Relaxed structures: amorphous La47Ti33Al20 oxide

A learned potential made each cell by melting and quenching, and DFT then relaxed it at 0 K.

A cell of the glass, with its volume free (Al8La18O63Ti12), relaxed in r2SCAN+rVV10:
101
Lattice="11.2117 0 0 0 11.2117 0 0 0 11.2117" pbc="T T T"
Al 4.072 3.907 0.018
O 6.192 6.303 0.034
Ti 9.93 1.036 0.138
O 2.466 10.95 0.083
O 11 6.762 0.154
La 9.936 8.804 0.408
O 0.714 4.667 0.553
Al 1.205 3.001 0.67
O 1.12 8.945 1.013
O 6.412 0.352 1.238
O 8.141 5.184 1.164
La 7.156 2.567 1.261
Ti 9.973 5.473 1.381
La 1.928 6.768 1.486
O 4.288 7.314 1.484
O 10.427 10.902 1.493
O 9.269 1.823 1.708
O 3.958 4.198 1.761
La 5.512 9.604 2.077
O 1.654 2.465 2.227
O 3.96 1.155 2.343
La 1.555 11.087 2.283
O 9.846 7.222 2.382
O 7.228 8.131 2.366
La 6.18 5.872 2.547
Al 3.317 2.79 2.675
O 10.428 4.621 2.817
Ti 9.59 0.505 3.103
O 6.689 3.587 3.328
O 3.26 9.743 3.461
Ti 8.64 7.93 3.56
O 8.948 9.999 3.689
O 2.328 6.996 3.809
O 0.684 9.406 3.816
O 11.145 0.867 3.861
O 7.93 6.371 4.226
O 8.474 1.458 4.299
O 3.49 3.03 4.399
O 5.809 9.834 4.444
Ti 2.245 8.629 4.563
La 4.276 0.606 4.705
Al 7.327 2.765 4.745
O 5.206 6.653 4.698
La 9.997 5.292 5.042
Al 10.81 9.319 5.178
La 3.344 5.138 5.264
O 9.624 8.016 5.263
Al 5.254 8.349 5.288
O 6.183 1.69 5.58
O 1.041 5.472 5.783
La 7.773 10.763 5.775
O 2.332 0.284 6.01
O 7.929 3.892 5.955
O 3.614 8.501 5.968
La 0.227 1.355 6.145
O 0.901 8.589 6.19
O 10.162 10.602 6.195
O 6.547 8.352 6.498
La 6.905 5.952 6.592
O 10.744 3.613 6.69
O 4.778 0.013 7.095
O 9.127 6.075 7.214
O 5.064 4.493 7.314
O 2.059 3.128 7.378
Ti 1.003 4.703 7.445
O 2.788 5.618 7.626
Ti 3.023 0.134 7.732
O 8.234 1.443 7.663
La 5.767 2.284 7.819
La 2.181 7.834 7.915
La 9.784 8.123 7.923
O 8.048 9.964 8.106
O 1.17 0.84 8.387
La 9.141 3.635 8.388
Al 4.28 5.49 8.549
La 5.702 9.358 8.467
O 0.375 6.217 8.593
O 4.864 7.151 8.711
O 3.611 1.595 8.791
O 3.126 9.876 8.817
O 7.244 4.9 9.009
Ti 8.132 0.335 9.13
Ti 1.798 2.374 9.073
O 0.511 3.819 9.231
O 6.339 0.399 9.396
O 0.406 9.034 9.523
O 8.484 7.502 9.946
O 3.9 5.305 10.246
Al 0.065 5.381 10.175
O 8.634 1.947 10.29
O 9.397 10.747 10.315
O 9.561 4.91 10.405
Ti 7.832 5.874 10.429
O 2.734 7.723 10.519
Ti 1.848 9.369 10.581
O 2.668 2.862 10.838
O 5.436 2.89 10.844
O 5.247 9.056 10.832
Ti 4.676 7.315 10.876
La 4.52 0.713 11.024
O 0.297 1.8 10.967

A cell of the glass, with its volume free (Al7La17O62Ti13), relaxed in r2SCAN+rVV10:
99
Lattice="11.0276 0 0 0 11.0276 0 0 0 11.0276" pbc="T T T"
O 4.65 2.712 0.173
O 10.06 2.7 0.316
Ti 5.782 8.83 0.3
O 7.455 3.179 0.353
Al 5.849 3.934 0.414
Al 1.732 10.248 0.619
Ti 2.53 7.368 0.783
O 0.974 6.551 1.147
O 0.121 10.931 1.057
La 1.07 4.166 1.238
O 2.584 0.756 1.292
Ti 9.522 9.79 1.255
O 8.299 0.238 1.454
O 7.452 8.935 1.508
O 9.825 7.979 1.632
O 5.842 5.035 1.747
Al 4.282 0.285 1.787
O 5.141 9.663 1.976
O 5.934 0.991 2.143
La 7.88 6.498 2.061
O 2.081 9.189 2.067
La 8.831 2.385 2.242
O 9.78 4.748 2.345
O 3.495 7.052 2.382
Al 6.876 10.43 2.36
O 3.171 4.239 2.641
Ti 4.436 5.505 2.838
La 1.2 0.594 3.225
O 0.473 2.916 3.15
La 0.484 7.843 3.39
O 10.345 10.075 3.431
O 3.657 0.279 3.539
O 6.073 7.104 3.535
O 7.038 3.341 3.628
Ti 10.488 4.478 4.011
O 0.895 5.576 4.014
La 4.027 8.977 4.086
O 7.193 10.527 4.066
La 5.622 1.271 4.596
O 4.562 5.303 4.629
O 8.942 5.437 4.67
O 9.476 2.918 4.752
La 2.598 3.984 4.967
Ti 7.845 3.83 5.079
O 1.988 8.404 5.244
Ti 6.127 6.645 5.269
O 1.365 1.523 5.423
La 8.966 9.955 5.377
O 10.419 8.121 5.745
O 7.403 7.833 5.944
O 4.791 10.492 5.924
O 4.158 2.49 5.972
O 4.693 7.554 6.025
O 6.809 5.121 6.133
O 7.223 2.474 6.234
O 0.32 4.086 6.234
Ti 10.98 2.251 6.298
O 9.617 1.029 6.55
Ti 0.955 8.221 6.825
La 9.099 6.331 6.966
La 3.043 0.665 7.051
O 3.29 5.039 7.16
Al 3.823 6.693 7.302
O 7.738 10.607 7.361
Ti 7.947 1.353 7.593
La 5.444 3.659 7.713
La 6.03 9.099 7.674
O 1.176 9.783 7.76
O 0.72 2.085 7.959
O 0.092 6.979 7.998
O 2.542 7.664 7.956
O 6.269 1.601 8.428
O 5.116 6.802 8.471
O 3.973 9.992 8.46
La 1.574 4.187 8.62
O 3.516 2.29 8.73
O 7.986 4.552 8.7
O 8.164 7.267 8.834
O 8.812 1.964 9.136
Ti 2.552 9.211 9.102
Al 7.272 5.998 9.694
O 10.662 4.748 9.821
La 10.821 0.917 9.881
O 5.713 4.918 9.976
O 6.521 9.686 10.015
O 2.052 10.979 9.963
Ti 9.032 3.882 10.168
Al 4.679 6.474 10.162
La 10.302 7.312 10.257
Ti 3.302 1.66 10.467
O 9.644 9.652 10.509
La 6.651 1 10.607
O 1.728 2.71 10.578
O 4.025 8.213 10.628
O 3.096 5.854 10.739
O 1.49 8.646 10.668
O 4.522 0.18 10.984
O 8.493 5.605 10.988
O 6.264 7.063 10.961

A cell of the glass, with its volume free (Al8La18O63Ti12), relaxed in r2SCAN+rVV10:
101
Lattice="11.186 0 0 0 11.186 0 0 0 11.186" pbc="T T T"
O 0.646 1.833 0.254
O 6.98 5.593 0.595
Ti 7.881 7.348 0.553
Ti 10.808 0.467 0.657
La 6.742 1.313 0.717
La 1.086 4.16 0.728
O 1.083 10.363 0.744
O 4.426 7.012 0.752
Ti 5.245 8.643 0.77
O 9.099 8.764 0.803
O 3.01 2.83 0.982
O 8.956 0.334 1.086
O 1.681 6.51 1.158
La 0.149 8.108 1.22
O 9.932 3.538 1.379
O 6.037 10.398 1.354
O 7.314 3.429 1.92
O 4.814 4.532 2.006
O 7.01 7.846 2.08
O 3.164 0.207 2.302
Ti 6.509 5.072 2.309
Al 1.594 10.596 2.477
O 4.582 8.753 2.705
O 0.03 0.211 2.771
La 3.211 6.587 2.844
O 5.756 1.233 2.928
La 8.552 9.934 2.937
Ti 9.147 3.585 2.962
O 1.815 4.498 3.024
O 1.613 8.934 3.031
Ti 4.891 10.655 3.043
La 3.721 2.673 3.102
O 8.495 5.386 3.178
O 10.328 7.996 3.527
O 5.594 6.261 3.712
O 8.456 2.026 3.813
Ti 6.086 7.986 3.952
O 6.46 10.014 4.007
Al 9.176 6.745 4.097
O 10.595 3.579 4.246
Al 6.753 1.847 4.304
O 5.768 3.262 4.545
O 7.845 7.804 4.553
Ti 1.403 4.037 4.743
Ti 0.681 8.69 4.73
O 4.271 11.03 4.742
O 1.832 2.267 4.81
La 10.742 1.173 4.939
O 9.261 10.639 5.044
O 3.322 4.578 5.131
O 1.701 7.199 5.087
O 1.197 10.312 5.4
O 5.158 8.443 5.492
O 9.741 6.185 5.624
O 6.745 0.824 5.753
Al 5.706 10.306 5.779
Al 4.776 3.832 5.867
O 0.729 4.744 6.311
O 10.929 8.333 6.447
Al 8.261 11.168 6.408
La 2.814 0.774 6.573
O 5.678 5.099 6.632
La 3.951 6.798 6.626
O 8.945 1.826 6.845
Ti 0.525 6.573 6.769
O 7.151 9.778 6.755
La 9.471 4.286 6.867
O 4.328 2.536 6.959
La 8.447 7.884 6.961
O 4.762 10.883 7.252
O 0.319 1.038 7.529
O 1.913 7.065 7.763
O 9.226 10.802 7.892
O 7.906 5.812 8.08
O 10.596 6.098 8.187
La 6.155 1.628 8.281
Al 6.256 5.26 8.279
O 4.256 8.387 8.306
La 0.332 9.833 8.29
Ti 9.919 1.422 8.496
O 2.691 10.853 8.846
O 10.072 3.244 8.903
Ti 4.438 10.01 8.901
O 4.79 5.911 8.979
O 9.37 8.428 9.02
O 6.552 3.812 9.251
O 6.043 10.784 9.523
Al 10.305 7.081 9.595
O 8.179 1.552 9.773
O 10.532 0.047 10.009
La 2.863 7.136 10.049
O 0.565 7.993 10.056
La 8.242 10.18 10.051
O 2.456 4.857 10.255
O 4.933 1.873 10.463
La 8.572 4.047 10.532
O 6.72 8.217 10.694
La 4.571 4.252 10.769
O 4.008 9.46 10.855
La 2.861 0.775 11.034
O 9.545 6.294 10.988

A cell of the glass, with its volume free (Al7La17O60Ti12), relaxed in r2SCAN+rVV10:
96
Lattice="11.0057 0 0 0 11.0057 0 0 0 11.0057" pbc="T T T"
O 10.901 8.531 0.007
Ti 4.256 7.06 0.061
Ti 7.234 1.151 0.244
O 6.17 7.781 0.332
Ti 1.857 1.563 0.395
O 3.514 8.647 0.395
O 0.112 1.224 0.66
O 6.048 4.656 0.739
La 1.427 5.305 0.972
Ti 4.481 3.591 1.073
O 8.514 6.098 1.141
O 5.426 2.023 1.219
O 2.544 3.207 1.24
La 9.737 10.116 1.243
O 3.766 5.85 1.331
La 4.4 10.432 1.446
Al 7.452 4.836 1.736
O 7.907 0.762 1.889
Ti 7.029 7.582 1.958
O 2.45 0.844 2.12
O 0.412 6.885 2.389
O 8.229 8.752 2.544
O 8.087 3.496 2.572
O 0.219 3.93 2.794
O 2.109 9.211 2.794
O 4.453 3.794 2.932
O 5.628 8.146 3.01
O 7.08 5.971 3.118
Al 1.528 10.771 3.175
O 10.803 10.96 3.188
La 9.701 2.085 3.408
Al 1.483 7.767 3.446
La 9.813 5.739 3.544
La 6.181 2.197 3.584
O 5.11 11.004 3.667
La 2.269 2.871 3.806
La 4.843 5.937 3.849
O 2.597 6.463 3.905
O 2.164 0.441 4.656
La 6.645 9.396 4.795
O 7.835 1.031 5.029
O 4.213 2.087 5.089
O 0.874 7.763 5.133
O 9.122 4.026 5.18
O 5.986 4.175 5.236
Ti 4.01 0.17 5.259
O 0.276 2.254 5.347
O 4.033 9.186 5.32
O 3.277 4.537 5.454
O 0.597 5.039 5.562
Ti 2.123 5.962 5.625
O 9.333 7.035 5.592
Al 10.58 3.677 6.061
O 6.472 7.606 6.243
O 5.601 0.178 6.294
La 7.627 5.563 6.323
Ti 4.694 3.472 6.419
Ti 10.636 7.907 6.548
La 0.634 0.252 6.644
Ti 7.428 1.127 6.812
O 9.83 9.544 6.835
O 3.092 6.929 6.949
Ti 3.176 8.924 6.912
O 3.013 10.888 6.974
O 6.351 2.542 7.437
O 1.369 8.973 7.392
O 9.117 1.272 7.592
O 4.747 4.86 7.614
O 3.593 2.412 7.692
O 10.518 3.807 7.787
O 7.296 10.553 7.894
O 10.889 6.718 7.996
O 2.16 4.793 8.272
O 4.183 9.094 8.423
Al 0.44 5.111 8.508
Al 3.518 6.026 8.46
La 4.682 0.498 8.593
O 7.725 6.035 8.623
La 6.462 8.204 8.602
Ti 9.126 10.389 8.585
O 10.924 10.941 8.923
Al 2.828 3.3 8.961
O 8.636 8.796 9.298
La 6.317 4.313 9.397
O 5 6.487 9.404
La 10.066 2.271 9.681
O 1.499 2.533 9.775
O 2.621 6.726 9.949
La 1.701 9.118 9.854
O 4.102 3.622 10.145
O 10.937 4.97 10.191
La 9.47 6.842 10.178
O 8.688 0.278 10.337
O 7.774 2.733 10.444
O 2.877 0.264 10.527
O 5.926 0.012 10.609

A cell of the glass, with its volume free (Al7La17O60Ti12), relaxed in r2SCAN+rVV10:
96
Lattice="11.0516 0 0 0 11.0516 0 0 0 11.0516" pbc="T T T"
La 0.879 0.753 0.073
O 7.848 6.806 0.113
O 3.236 10.745 0.087
La 8.7 9.227 0.291
O 10.41 7.542 0.433
O 1.177 5.354 0.539
O 8.531 3.088 0.647
Al 1.524 3.689 0.9
O 6.27 1.271 1.078
Al 4.343 4.285 1.294
La 9.65 5.505 1.309
Al 7.048 2.751 1.442
O 0.043 2.964 1.516
O 1.474 9.377 1.534
O 9.929 0.343 1.642
O 3.008 3.18 1.726
O 6.047 4.135 1.736
Ti 3.119 10.279 1.834
La 6.149 7.074 1.856
La 1.727 7.036 2.109
O 3.877 5.694 2.21
O 1.902 0.773 2.348
Ti 9.735 1.987 2.329
O 4.161 8.689 2.259
O 7.416 9.023 2.406
O 4.305 0.55 2.916
O 7.887 2.317 2.974
O 8.26 6.289 3.126
Ti 3.186 1.931 3.271
O 0.013 5.732 3.266
La 6.603 0.121 3.358
O 10.169 8.328 3.382
La 0.294 10.441 3.642
O 10.47 1.683 3.919
Ti 8.489 8.672 3.9
O 4.25 3.529 4.021
Al 4 5.407 4.061
O 2.603 9.664 4.11
O 5.549 6.302 4.183
O 2.829 6.881 4.155
Ti 3.895 8.465 4.162
La 7.088 4.28 4.268
Ti 9.894 6.358 4.524
O 5.638 9.234 4.515
O 8.736 10.333 4.474
O 2.431 1.912 4.917
O 9.12 4.96 5.322
O 5.833 0.575 5.517
O 8.36 7.738 5.515
O 3.492 5.105 5.815
O 11.008 7.21 5.763
Ti 3.367 3.242 6.014
O 0.515 10.742 6.042
O 8.18 2.628 6.093
O 4 8.311 6.13
Ti 5.058 10.092 6.139
La 10.508 1.964 6.238
O 6.607 4.744 6.377
La 2.097 6.91 6.501
La 6.226 6.987 6.587
O 4.653 2.628 7.083
La 9.807 8.855 7.112
Ti 8.274 4.217 7.179
O 2.041 3.226 7.313
Ti 1.855 10.597 7.297
O 3.691 10.8 7.272
O 10.116 3.897 7.431
O 6.188 9.608 7.41
O 9.255 0.268 7.529
La 6.933 1.206 7.503
O 1.543 8.915 7.889
O 8.044 6.012 7.991
O 1.57 0.627 8.667
O 7.72 3.185 8.711
O 2.329 6.083 8.743
O 10.641 6.899 8.682
O 5.024 7.013 8.716
La 3.537 2.095 9.023
La 0.612 4.452 8.972
O 8.553 8.447 9.066
Al 9.568 0.424 9.231
O 5.39 0.729 9.386
Ti 8.879 6.666 9.43
La 4.632 9.347 9.42
O 10.203 2.011 9.66
Ti 3.833 6.154 9.747
Al 8.921 3.185 9.992
O 10.579 10.205 9.952
O 8.043 0.365 10.053
O 9.573 4.836 10.057
La 0.998 8.132 10.074
O 1.759 2.869 10.416
O 4.253 4.541 10.593
Al 6.438 0.315 10.712
O 3.359 7.552 10.783
O 6.207 9.637 10.991

A cell of the glass, with its volume free (Al7La17O60Ti12), relaxed in r2SCAN+rVV10:
96
Lattice="11.0145 0 0 0 11.0145 0 0 0 11.0145" pbc="T T T"
O 4.492 3.426 0.001
O 4.22 7.567 0.365
O 2.952 0.925 0.451
O 8.908 1.795 0.556
Al 10.657 1.868 0.61
La 8.123 4.35 0.725
O 4.853 10.291 0.704
O 9.917 6.042 0.768
O 6.888 8.642 0.768
La 4.083 5.341 1.514
La 9.161 8.029 1.655
Ti 5.13 8.434 1.678
La 4.77 1.778 1.957
O 7.067 0.516 2.182
O 0.201 1.318 2.153
O 2.988 3.173 2.188
La 1.854 10.553 2.255
O 6.189 3.812 2.374
O 9.679 3.895 2.475
O 5.439 6.972 2.635
O 3.377 8.874 2.779
O 2.28 5.784 2.895
O 0.154 8.676 2.943
La 9.004 1.798 3.169
O 8.18 6.424 3.178
La 1.114 3.787 3.268
O 8.855 9.71 3.529
Al 7.252 10.487 3.598
O 3.856 0.297 3.742
Al 9.105 5.037 3.676
O 5.903 9.413 3.684
Ti 6.252 3.819 4.202
Al 4.191 9.561 4.234
La 1.933 7.303 4.312
O 10.581 5.677 4.372
O 5.251 2.349 4.462
O 8.048 3.88 4.535
Ti 10.53 9.498 4.528
O 1.245 10.179 4.61
O 7.568 0.707 4.8
O 10.694 2.486 4.78
La 6.555 7.303 4.878
O 5.444 5.185 5.048
O 4.142 7.935 5.06
Al 4.412 1.028 5.311
O 1.909 4.545 5.585
O 10.708 8.072 5.732
Al 10.115 6.39 5.871
O 10.132 10.883 5.937
O 3.863 10.194 5.979
Al 10.046 1.638 6.118
O 7.507 9.529 6.321
O 3.256 1.739 6.437
O 8.501 6.709 6.464
Ti 7.438 0.297 6.649
O 5.667 0.853 6.71
La 1.603 0.08 6.803
O 8.514 1.948 6.872
Ti 0.8 3.946 6.879
La 3.959 5.076 6.95
Ti 4.06 8.473 6.977
O 10.383 5.119 7.072
O 2.676 7.297 7.129
O 5.494 7.421 7.196
O 0.192 2.149 7.382
La 9.235 8.913 7.817
Ti 4.425 1.399 8.054
O 6.826 5.018 8.201
Ti 8.458 5.678 8.159
O 1.836 4.295 8.25
O 4.566 3.145 8.37
O 0.411 9.729 8.391
O 8.115 10.962 8.538
O 2.837 0.77 8.835
O 3.951 9.113 8.821
La 9.152 2.251 9.04
O 8.224 7.214 9.092
O 4.287 5.679 9.181
O 0.111 6.829 9.374
O 5.245 0.519 9.519
O 9.322 4.613 9.491
La 2.353 7.282 9.594
La 5.911 7.351 9.592
Ti 5.646 4.099 9.746
O 7.024 2.926 10.032
Ti 0.296 10.149 10.127
O 0.181 0.95 10.212
La 2.338 2.967 10.229
Ti 3.703 10.657 10.321
Ti 10.975 5.413 10.472
O 9.734 9.585 10.798
O 1.798 5.405 10.934
O 6.277 5.436 10.922
O 1.891 9.565 10.871
La 7.204 10.898 10.924
O 0.106 3.418 10.98
